Relaxed point defects in Y4Ga2O9 (P21/c)

Each is one defect in a periodic cell, named by the atoms that it adds and removes. Nearby atoms may have rearranged, and its site needn't be the most stable one. Unless it was free, the lattice is the bulk crystal's, which may come from another functional.

Ga in place of one Y atom (Ga17O72Y31, charge -1, atomic moments summing to 0.8 μB), loosely relaxed in r2SCAN:
120
Lattice="-3.8695 0 -10.7663 7.3795 -10.5874 0.0032 -7.3795 -10.5874 -0.0032" pbc="T T T"
O -4.489 -13.412 -10.46
O -4.372 -2.867 -10.508
O -8.657 -13.4 -10.25
O -1.317 -13.395 -10.281
Y -6.572 -11.933 -10.122
Y 0.763 -11.879 -10.092
Y -2.948 -11.808 -9.957
Y -2.939 -1.27 -9.858
O -1.097 -7.86 -9.678
O -8.39 -10.657 -9.588
O -0.988 -10.634 -9.624
O -4.822 -10.489 -9.574
O 2.601 -10.503 -9.607
Ga -6.75 -7.081 -9.614
Ga 0.587 -7.068 -9.578
O -8.443 -7.874 -9.495
Ga -2.75 -17.697 -9.409
Ga -2.771 -7.102 -9.424
O -2.84 -15.914 -9.143
O -6.655 -5.339 -9.085
O -6.658 -15.933 -9.015
O -2.79 -5.343 -8.958
Y -4.7 -14.775 -8.596
Y -4.694 -4.209 -8.612
Y -1.103 -14.64 -8.413
O -6.38 -13.275 -8.284
O 1.008 -13.294 -8.325
Y -1.076 -4.042 -8.35
O -3.205 -13.266 -8.071
O -6.235 -7.986 -8.093
O 1.069 -8.016 -8.073
O -3.208 -2.674 -8.039
O -3.136 -18.576 -7.828
Y -1.013 -9.35 -7.786
O -3.056 -8.028 -7.839
Y -8.371 -9.365 -7.73
Y -4.75 -9.509 -7.511
Y 2.604 -9.505 -7.481
O 0.732 -10.645 -7.059
O -6.641 -10.616 -6.973
O -2.799 -10.623 -7.047
O 4.578 -10.624 -7.048
Ga -6.716 -12.4 -6.69
Ga 0.656 -12.417 -6.727
O -1.084 -15.962 -6.565
O -1.028 -13.182 -6.609
O -4.652 -15.802 -6.495
Ga -2.702 -12.366 -6.544
O -1.042 -5.342 -6.501
O -4.686 -5.199 -6.518
O -1.024 -2.575 -6.541
Ga -2.705 -1.776 -6.508
Y 0.864 -6.557 -6.259
Y -6.518 -6.55 -6.296
Y -2.866 -6.616 -6.067
Y -2.884 -17.24 -6.006
O -0.807 -18.675 -5.863
O -0.798 -8.086 -5.9
O -5.024 -8.084 -5.659
O 2.343 -8.098 -5.593
O -6.187 -13.093 -5.092
O 1.162 -13.121 -5.128
O -3.064 -13.101 -4.899
O -3.072 -2.489 -4.866
Y -0.979 -14.544 -4.749
Y -0.971 -3.974 -4.666
Y 2.657 -14.625 -4.456
Y -4.709 -14.638 -4.441
Ga -1.146 -8.841 -4.266
Ga -1.155 -19.386 -4.21
O 0.801 -15.984 -4.241
O -2.77 -15.83 -4.192
O -2.813 -8.002 -4.183
O 0.829 -5.401 -4.22
O -2.802 -5.236 -4.243
O -2.84 -18.598 -4.136
Ga -4.5 -8.771 -4.056
O -1.088 -10.616 -3.889
Ga 2.844 -8.77 -3.946
O -4.582 -10.552 -3.768
O 2.765 -10.568 -3.814
O -8.414 -10.534 -3.695
Y -6.46 -11.667 -3.245
Y 0.872 -11.671 -3.243
Y -2.834 -11.815 -3.032
Y 4.493 -11.783 -3.005
O -0.768 -13.225 -2.948
O -0.767 -2.543 -2.922
O -0.643 -18.472 -2.691
O -4.976 -13.179 -2.66
O 2.429 -13.16 -2.682
O -0.582 -7.985 -2.73
O -4.867 -7.885 -2.476
Y -2.769 -6.535 -2.393
Y -2.757 -17.123 -2.333
O 2.591 -7.908 -2.314
Y 0.858 -16.961 -2.147
Y 0.854 -6.435 -2.093
O 2.819 -15.804 -1.754
O -1.042 -5.215 -1.803
O 2.807 -5.239 -1.691
O -1.015 -15.851 -1.6
Ga -1.096 -3.463 -1.351
Ga -1.091 -14.059 -1.331
Ga 2.928 -14.075 -1.168
O -2.78 -13.291 -1.221
O 4.609 -13.264 -1.176
O 0.558 -10.959 -1.2
O -2.813 -10.501 -1.174
O 4.603 -10.461 -1.158
Ga -4.459 -14.092 -1.147
O -6.397 -10.682 -1.139
Y -0.836 -19.924 -0.895
Y -0.862 -9.308 -0.839
Y -4.607 -9.221 -0.636
Ga 3.114 -9.167 -0.59
O -2.649 -7.785 -0.526
O 4.879 -7.809 -0.438
O 0.654 -18.377 -0.272
O 0.22 -7.486 -0.169

One interstitial Ca atom (CaGa16O72Y32, charge +2), loosely relaxed in r2SCAN:
121
Lattice="-3.8695 0 -10.7663 7.3795 -10.5874 0.0032 -7.3795 -10.5874 -0.0032" pbc="T T T"
Ca -4.73 -5.688 -10.592
O -4.487 -13.317 -10.482
O -4.373 -3.174 -10.488
O -8.706 -13.482 -10.289
O -1.314 -13.369 -10.258
Y -6.609 -11.891 -10.099
Y 0.701 -11.902 -10.081
Y -2.997 -1.382 -9.966
Y -2.987 -11.802 -9.808
O 2.556 -10.61 -9.651
O -8.477 -7.945 -9.67
O -8.51 -10.718 -9.632
O -1.043 -10.641 -9.595
O -4.829 -10.438 -9.61
O -1.065 -7.902 -9.584
Ga 0.637 -7.12 -9.637
Ga -2.792 -17.743 -9.471
Ga -6.903 -7.067 -9.496
Ga -2.669 -7.111 -9.334
O -2.808 -15.949 -9.21
O -6.55 -5.295 -9.091
O -6.682 -16.013 -8.957
O -3.012 -5.348 -8.971
Y -4.707 -14.813 -8.675
Y -1.126 -14.627 -8.384
O -6.418 -13.333 -8.352
Y -1.098 -4.042 -8.385
O 0.954 -13.225 -8.253
Y -4.742 -4.018 -8.18
O -3.212 -13.331 -8.06
O 1.111 -8.074 -8.14
O -6.343 -7.973 -8.022
O -3.162 -2.587 -8.03
O -3.096 -18.605 -7.877
Y -8.428 -9.382 -7.76
O -3.091 -8.039 -7.814
Y -1.001 -9.372 -7.724
Y -4.805 -9.495 -7.508
Y 2.623 -9.539 -7.54
O -2.858 -10.678 -7.162
O -6.679 -10.653 -7.125
O 0.726 -10.605 -6.975
O 4.583 -10.564 -6.888
Ga -6.715 -12.422 -6.771
O -1.056 -15.951 -6.57
O -4.633 -15.781 -6.587
O -1.058 -13.165 -6.578
Ga 0.605 -12.363 -6.635
O -1.123 -5.366 -6.571
Ga -2.744 -12.384 -6.541
O -1.012 -2.597 -6.541
Ga -2.662 -1.73 -6.465
Y 0.87 -6.53 -6.432
O -4.718 -5.22 -6.359
Y -6.569 -6.59 -6.158
Y -2.891 -17.224 -6.06
Y -2.888 -6.645 -6.035
O -0.832 -18.707 -5.886
O -0.78 -8.066 -5.889
O 2.359 -8.058 -5.707
O -5.073 -8.151 -5.62
O -6.089 -12.987 -5.176
O 1.147 -13.107 -5.065
O -3.055 -13.026 -4.859
O -3.1 -2.53 -4.878
Y -0.981 -14.514 -4.714
Y -1.016 -4.009 -4.725
Y -4.691 -14.583 -4.544
O 0.839 -5.367 -4.38
Y 2.63 -14.633 -4.315
Ga -1.175 -19.368 -4.225
O -2.844 -18.562 -4.177
O 0.756 -15.971 -4.169
O -2.778 -15.792 -4.242
Ga -1.134 -8.799 -4.25
O -2.832 -8.022 -4.202
O -2.8 -5.251 -4.233
Ga 2.868 -8.769 -4.11
Ga -4.52 -8.749 -4.004
O -1.052 -10.551 -3.778
O 2.764 -10.534 -3.772
O -8.439 -10.471 -3.577
O -4.592 -10.495 -3.576
Y -6.469 -11.672 -3.332
Y 0.89 -11.625 -3.214
Y -2.821 -11.765 -3.011
Y 4.486 -11.797 -3.043
O -0.798 -2.51 -3.029
O -0.755 -13.148 -2.904
O -0.643 -18.425 -2.728
O -5.053 -13.218 -2.694
O -0.664 -7.9 -2.704
O 2.428 -13.072 -2.622
O 2.517 -7.918 -2.493
Y -2.817 -6.554 -2.452
Y -2.742 -17.088 -2.387
O -4.822 -7.829 -2.412
Y 0.948 -6.404 -2.423
Y 0.819 -16.939 -2.082
O -0.963 -5.153 -1.937
O 2.805 -15.73 -1.846
O 2.811 -5.259 -1.745
O -1.051 -15.807 -1.558
Ga -1.061 -3.362 -1.454
Ga -1.127 -14.014 -1.321
Ga -4.471 -14.106 -1.201
O 4.631 -13.271 -1.182
O -2.819 -13.227 -1.223
O -6.489 -10.758 -1.183
O 4.501 -10.531 -1.163
Ga 2.924 -14.046 -1.144
O 0.919 -10.566 -1.108
O -2.81 -10.392 -1.13
Y -0.94 -19.964 -0.998
Y -0.895 -9.227 -0.824
Y -4.79 -9.369 -0.728
Y 2.775 -9.258 -0.69
O 4.822 -7.802 -0.532
O -2.31 -7.403 -0.393
O 0.551 -18.451 -0.298
O 0.512 -7.472 -0.246
